Relaxed structures from a DFT study of InMe3 adsorbed on bare GaAs(110)

They can include metastable forms and reference structures, such as a clean host or a free molecule. Learned potentials proposed many of the starting structures, and made any amorphous part.

A slab (As30C3Ga30H9In), relaxed in r2SCAN+rVV10 with the first 24 atoms held:
73
Lattice="11.9803 0 0 0 11.2952 0 0 0 29" pbc="T T F"
As 1.997 1.584 5
As 5.99 1.583 5.001
As 9.984 1.584 5
As 1.997 7.231 5
As 5.99 7.231 5
As 9.984 7.231 5
Ga 0 0.397 5.671
Ga 3.993 0.396 5.671
Ga 7.987 0.396 5.671
Ga 0 6.044 5.671
Ga 3.993 6.044 5.671
Ga 7.987 6.044 5.671
Ga 1.996 2.787 7.159
Ga 5.99 2.787 7.159
Ga 9.984 2.787 7.159
As 0 4.211 7.239
As 3.993 4.21 7.239
As 7.987 4.21 7.239
Ga 1.997 8.434 7.158
Ga 5.99 8.434 7.159
Ga 9.984 8.434 7.158
As 0 9.858 7.238
As 3.994 9.858 7.238
As 7.987 9.858 7.238
Ga 0.001 0.003 9.23
Ga 3.982 0.005 9.223
Ga 7.999 0.018 9.214
As 1.993 1.442 9.237
As 5.987 1.433 9.233
As 9.99 1.449 9.239
Ga 0.005 5.625 9.245
Ga 3.989 5.633 9.248
Ga 7.985 5.639 9.244
As 1.992 7.065 9.223
As 5.987 7.069 9.222
As 9.992 7.061 9.224
Ga 5.95 2.881 11.234
As 0.016 9.841 11.2
As 3.979 9.805 11.173
As 7.995 9.818 11.152
Ga 2.04 2.82 11.295
Ga 9.982 2.812 11.309
As 0.011 4.219 11.271
As 7.985 4.243 11.279
As 3.978 4.308 11.283
Ga 1.99 8.37 11.318
Ga 5.988 8.399 11.303
Ga 10.002 8.418 11.285
Ga 8.118 0.289 12.739
Ga 3.877 0.279 12.765
Ga 0.005 0.357 12.773
Ga 0.013 6.078 12.837
Ga 7.95 6.119 12.841
As 5.999 1.37 13.244
Ga 3.974 5.844 13.247
As 1.985 1.565 13.462
As 10.006 1.562 13.472
As 1.988 7.268 13.49
As 5.966 7.31 13.455
As 9.983 7.264 13.462
H 5.28 4.204 14.304
C 4.327 4.529 14.742
H 3.588 3.73 14.786
H 8.241 3.939 14.754
In 6.053 2.609 15.646
C 7.783 3.892 15.744
H 4.468 5.035 15.697
H 7.469 4.889 16.056
H 3.751 1.455 16.449
H 8.528 3.514 16.444
C 4.717 1.544 16.945
H 5.112 0.547 17.137
H 4.593 2.07 17.89

A slab (As30C3Ga30H9In), relaxed in r2SCAN+rVV10 with the first 24 atoms held:
73
Lattice="11.9803 0 0 0 11.2952 0 0 0 29" pbc="T T F"
As 1.997 1.584 5
As 5.99 1.583 5.001
As 9.984 1.584 5
As 1.997 7.231 5
As 5.99 7.231 5
As 9.984 7.231 5
Ga 0 0.397 5.671
Ga 3.993 0.396 5.671
Ga 7.987 0.396 5.671
Ga 0 6.044 5.671
Ga 3.993 6.044 5.671
Ga 7.987 6.044 5.671
Ga 1.996 2.787 7.159
Ga 5.99 2.787 7.159
Ga 9.984 2.787 7.159
As 0 4.211 7.239
As 3.993 4.21 7.239
As 7.987 4.21 7.239
Ga 1.997 8.434 7.158
Ga 5.99 8.434 7.159
Ga 9.984 8.434 7.158
As 0 9.858 7.238
As 3.994 9.858 7.238
As 7.987 9.858 7.238
Ga 0 0.004 9.229
Ga 3.982 0.018 9.215
Ga 7.999 0.005 9.223
As 1.991 1.449 9.239
As 5.994 1.433 9.234
As 9.988 1.442 9.237
Ga 3.995 5.64 9.244
Ga 7.991 5.633 9.248
Ga 11.975 5.625 9.245
As 1.989 7.061 9.224
As 5.994 7.069 9.223
As 9.988 7.064 9.223
Ga 6.03 2.881 11.235
As 3.986 9.817 11.153
As 8.002 9.805 11.173
As 11.965 9.841 11.199
Ga 1.999 2.812 11.309
Ga 9.94 2.82 11.295
As 3.996 4.243 11.278
As 11.97 4.219 11.271
As 8.003 4.308 11.283
Ga 1.979 8.418 11.285
Ga 5.993 8.398 11.304
Ga 9.991 8.371 11.317
Ga 3.862 0.288 12.739
Ga 8.102 0.279 12.766
Ga 11.974 0.357 12.773
Ga 4.031 6.116 12.843
Ga 11.969 6.078 12.837
As 5.98 1.37 13.246
Ga 8.01 5.845 13.247
As 1.974 1.562 13.472
As 9.995 1.565 13.463
As 1.999 7.264 13.463
As 6.016 7.308 13.455
As 9.995 7.27 13.489
H 6.737 4.167 14.277
H 3.736 3.955 14.691
C 7.663 4.529 14.742
H 8.424 3.753 14.819
In 5.902 2.632 15.637
C 4.192 3.946 15.683
H 7.478 5.044 15.685
H 4.524 4.951 15.95
H 3.439 3.614 16.397
H 8.171 1.441 16.479
C 7.207 1.574 16.971
H 6.785 0.595 17.197
H 7.346 2.128 17.898

A slab (As30C3Ga30H9In), relaxed in r2SCAN+rVV10 with the first 24 atoms held:
73
Lattice="11.9803 0 0 0 11.2952 0 0 0 29" pbc="T T F"
As 1.997 1.584 5
As 5.99 1.583 5.001
As 9.984 1.584 5
As 1.997 7.231 5
As 5.99 7.231 5
As 9.984 7.231 5
Ga 0 0.397 5.671
Ga 3.993 0.396 5.671
Ga 7.987 0.396 5.671
Ga 0 6.044 5.671
Ga 3.993 6.044 5.671
Ga 7.987 6.044 5.671
Ga 1.996 2.787 7.159
Ga 5.99 2.787 7.159
Ga 9.984 2.787 7.159
As 0 4.211 7.239
As 3.993 4.21 7.239
As 7.987 4.21 7.239
Ga 1.997 8.434 7.158
Ga 5.99 8.434 7.159
Ga 9.984 8.434 7.158
As 0 9.858 7.238
As 3.994 9.858 7.238
As 7.987 9.858 7.238
Ga 0.012 0.005 9.223
Ga 3.993 0.004 9.229
Ga 7.975 0.018 9.215
As 2 1.442 9.237
As 5.985 1.449 9.239
As 9.987 1.433 9.233
Ga 0.004 5.633 9.248
Ga 3.988 5.625 9.245
Ga 7.989 5.64 9.244
As 2.001 7.064 9.223
As 5.982 7.06 9.225
As 9.987 7.07 9.222
Ga 10.024 2.881 11.234
As 0.015 9.805 11.173
As 3.978 9.841 11.199
As 7.979 9.817 11.152
Ga 1.953 2.82 11.295
Ga 5.992 2.812 11.309
As 3.982 4.218 11.271
As 7.989 4.243 11.278
As 0.016 4.308 11.283
Ga 2.004 8.37 11.317
Ga 5.972 8.418 11.285
Ga 9.986 8.398 11.304
Ga 7.855 0.288 12.739
Ga 0.115 0.279 12.765
Ga 3.987 0.357 12.773
Ga 3.981 6.078 12.837
Ga 8.024 6.117 12.843
As 9.973 1.37 13.244
Ga 0.022 5.845 13.247
As 2.008 1.565 13.462
As 5.967 1.562 13.472
As 2.007 7.269 13.489
As 5.991 7.264 13.463
As 10.008 7.309 13.455
H 10.716 4.181 14.286
H 7.726 3.948 14.71
C 11.652 4.529 14.742
H 0.425 3.745 14.807
In 9.902 2.624 15.638
C 8.185 3.929 15.7
H 11.483 5.041 15.689
H 8.512 4.932 15.979
H 7.436 3.584 16.413
H 0.196 1.436 16.466
C 11.216 1.565 16.963
H 10.796 0.584 17.187
H 11.357 2.115 17.892

A slab (As30C3Ga30H9In), relaxed in r2SCAN+rVV10 with the first 24 atoms held:
73
Lattice="11.9803 0 0 0 11.2952 0 0 0 29" pbc="T T F"
As 1.997 1.584 5
As 5.99 1.583 5.001
As 9.984 1.584 5
As 1.997 7.231 5
As 5.99 7.231 5
As 9.984 7.231 5
Ga 0 0.397 5.671
Ga 3.993 0.396 5.671
Ga 7.987 0.396 5.671
Ga 0 6.044 5.671
Ga 3.993 6.044 5.671
Ga 7.987 6.044 5.671
Ga 1.996 2.787 7.159
Ga 5.99 2.787 7.159
Ga 9.984 2.787 7.159
As 0 4.211 7.239
As 3.993 4.21 7.239
As 7.987 4.21 7.239
Ga 1.997 8.434 7.158
Ga 5.99 8.434 7.159
Ga 9.984 8.434 7.158
As 0 9.858 7.238
As 3.994 9.858 7.238
As 7.987 9.858 7.238
Ga 0 0.004 9.229
Ga 3.982 0.018 9.215
Ga 7.999 0.005 9.223
As 1.991 1.449 9.239
As 5.993 1.433 9.234
As 9.987 1.442 9.237
Ga 3.995 5.64 9.244
Ga 7.991 5.633 9.248
Ga 11.976 5.625 9.245
As 1.989 7.061 9.224
As 5.994 7.069 9.222
As 9.988 7.064 9.223
Ga 6.03 2.881 11.235
As 3.985 9.818 11.153
As 8.002 9.805 11.173
As 11.965 9.841 11.2
Ga 1.999 2.812 11.309
Ga 9.94 2.82 11.295
As 3.995 4.243 11.279
As 11.97 4.219 11.271
As 8.003 4.308 11.283
Ga 1.979 8.418 11.285
Ga 5.993 8.399 11.303
Ga 9.991 8.37 11.318
Ga 3.863 0.289 12.74
Ga 8.102 0.279 12.765
Ga 11.975 0.357 12.773
Ga 4.031 6.118 12.843
Ga 11.968 6.078 12.837
As 5.981 1.371 13.246
Ga 8.008 5.845 13.246
As 1.975 1.562 13.472
As 9.995 1.564 13.462
As 1.998 7.265 13.463
As 6.015 7.31 13.455
As 9.993 7.269 13.489
H 6.712 4.193 14.294
H 3.74 3.946 14.73
C 7.656 4.531 14.742
H 8.403 3.74 14.797
In 5.919 2.619 15.644
C 4.194 3.911 15.722
H 7.5 5.042 15.692
H 4.511 4.911 16.022
H 3.444 3.546 16.424
H 8.209 1.45 16.457
C 7.248 1.564 16.958
H 6.841 0.578 17.177
H 7.387 2.11 17.89

A slab (As30C3Ga30H9In), relaxed in r2SCAN+rVV10 with the first 24 atoms held:
73
Lattice="11.9803 0 0 0 11.2952 0 0 0 29" pbc="T T F"
As 1.997 1.584 5
As 5.99 1.583 5.001
As 9.984 1.584 5
As 1.997 7.231 5
As 5.99 7.231 5
As 9.984 7.231 5
Ga 0 0.397 5.671
Ga 3.993 0.396 5.671
Ga 7.987 0.396 5.671
Ga 0 6.044 5.671
Ga 3.993 6.044 5.671
Ga 7.987 6.044 5.671
Ga 1.996 2.787 7.159
Ga 5.99 2.787 7.159
Ga 9.984 2.787 7.159
As 0 4.211 7.239
As 3.993 4.21 7.239
As 7.987 4.21 7.239
Ga 1.997 8.434 7.158
Ga 5.99 8.434 7.159
Ga 9.984 8.434 7.158
As 0 9.858 7.238
As 3.994 9.858 7.238
As 7.987 9.858 7.238
Ga 3.992 0.002 9.229
Ga 7.988 0.002 9.23
As 1.991 1.427 9.232
As 5.99 1.431 9.227
As 9.989 1.427 9.232
Ga 0 5.644 9.234
Ga 3.985 5.648 9.229
Ga 7.995 5.648 9.229
As 1.993 7.083 9.234
As 5.99 7.074 9.232
As 9.987 7.083 9.234
Ga 0 11.283 9.24
As 0 4.201 11.219
As 3.987 4.181 11.2
As 7.992 4.181 11.199
As -0.001 9.86 11.25
As 3.986 9.896 11.227
As 7.992 9.893 11.229
Ga 1.987 2.76 11.316
Ga 5.99 2.759 11.312
Ga 9.992 2.762 11.315
Ga 2.01 8.448 11.298
Ga 9.97 8.447 11.299
Ga 5.988 8.485 11.259
Ga 11.979 0.403 12.825
Ga 0 6.03 12.782
Ga 3.914 5.981 12.777
Ga 8.066 5.981 12.777
Ga 3.982 0.319 12.974
Ga 7.995 0.328 12.961
As 5.99 7.102 13.336
As 5.989 1.608 13.449
As 1.983 1.598 13.484
As 9.994 1.598 13.483
As 1.986 7.231 13.47
As 9.995 7.231 13.471
H 4.295 9.787 14.021
H 7.737 9.782 14.05
C 4.262 9.995 15.1
C 7.722 9.98 15.132
H 4.545 11.014 15.366
H 7.446 11.006 15.383
H 3.273 9.744 15.477
H 8.698 9.727 15.541
In 5.985 8.707 15.677
H 5.053 6.617 17.163
H 6.828 6.589 17.179
C 5.949 7.23 17.252
H 5.948 7.715 18.228

A slab (As30C3Ga30H9In), relaxed in r2SCAN+rVV10 with the first 24 atoms held:
73
Lattice="11.9803 0 0 0 11.2952 0 0 0 29" pbc="T T F"
As 1.997 1.584 5
As 5.99 1.583 5.001
As 9.984 1.584 5
As 1.997 7.231 5
As 5.99 7.231 5
As 9.984 7.231 5
Ga 0 0.397 5.671
Ga 3.993 0.396 5.671
Ga 7.987 0.396 5.671
Ga 0 6.044 5.671
Ga 3.993 6.044 5.671
Ga 7.987 6.044 5.671
Ga 1.996 2.787 7.159
Ga 5.99 2.787 7.159
Ga 9.984 2.787 7.159
As 0 4.211 7.239
As 3.993 4.21 7.239
As 7.987 4.21 7.239
Ga 1.997 8.434 7.158
Ga 5.99 8.434 7.159
Ga 9.984 8.434 7.158
As 0 9.858 7.238
As 3.994 9.858 7.238
As 7.987 9.858 7.238
Ga 0.011 0.004 9.224
Ga 3.994 0.004 9.229
Ga 7.978 0.012 9.218
As 2 1.44 9.236
As 5.987 1.445 9.238
As 9.987 1.431 9.229
Ga 3.987 5.625 9.245
Ga 7.987 5.643 9.24
As 2.001 7.066 9.222
As 5.98 7.063 9.225
As 9.987 7.071 9.225
Ga 0.004 5.635 9.25
Ga 10.022 2.889 11.22
As 0.014 9.807 11.176
As 3.979 9.845 11.2
As 7.987 9.809 11.16
Ga 1.952 2.82 11.293
Ga 5.989 2.813 11.303
As 3.98 4.22 11.273
As 7.984 4.242 11.267
As 0.015 4.309 11.286
Ga 2.005 8.374 11.314
Ga 5.972 8.419 11.288
Ga 9.997 8.384 11.319
Ga 7.848 0.288 12.735
Ga 0.126 0.281 12.768
Ga 3.982 0.36 12.775
Ga 3.972 6.085 12.837
Ga 8.016 6.103 12.845
As 9.973 1.372 13.223
Ga 0.022 5.803 13.283
As 2.009 1.575 13.47
As 5.966 1.565 13.47
As 1.993 7.27 13.477
As 5.988 7.262 13.461
As 10.013 7.272 13.463
H 11.588 3.586 14.357
H 7.694 4.009 14.563
C 11.894 4.526 14.838
H 0.851 4.334 15.358
C 8.238 4.133 15.501
H 11.157 4.923 15.542
In 9.838 2.69 15.561
H 8.652 5.14 15.574
H 7.537 3.978 16.322
H 0.001 1.435 16.604
C 10.988 1.609 17.016
H 10.514 0.648 17.218
H 11.072 2.171 17.944

The free adsorbate (C3H9In), relaxed in r2SCAN+rVV10:
13
C3H9In
In -0.012 -0.01 0.003
C 0.743 -1.698 1.136
H 1.393 -1.343 1.938
H 1.343 -2.344 0.493
H -0.062 -2.286 1.575
C -2.134 0.433 -0.052
H -2.664 -0.031 0.779
H -2.556 0.047 -0.983
H -2.309 1.509 -0.033
C 1.379 1.255 -1.08
H 1.712 2.064 -0.426
H 2.26 0.698 -1.397
H 0.907 1.706 -1.953
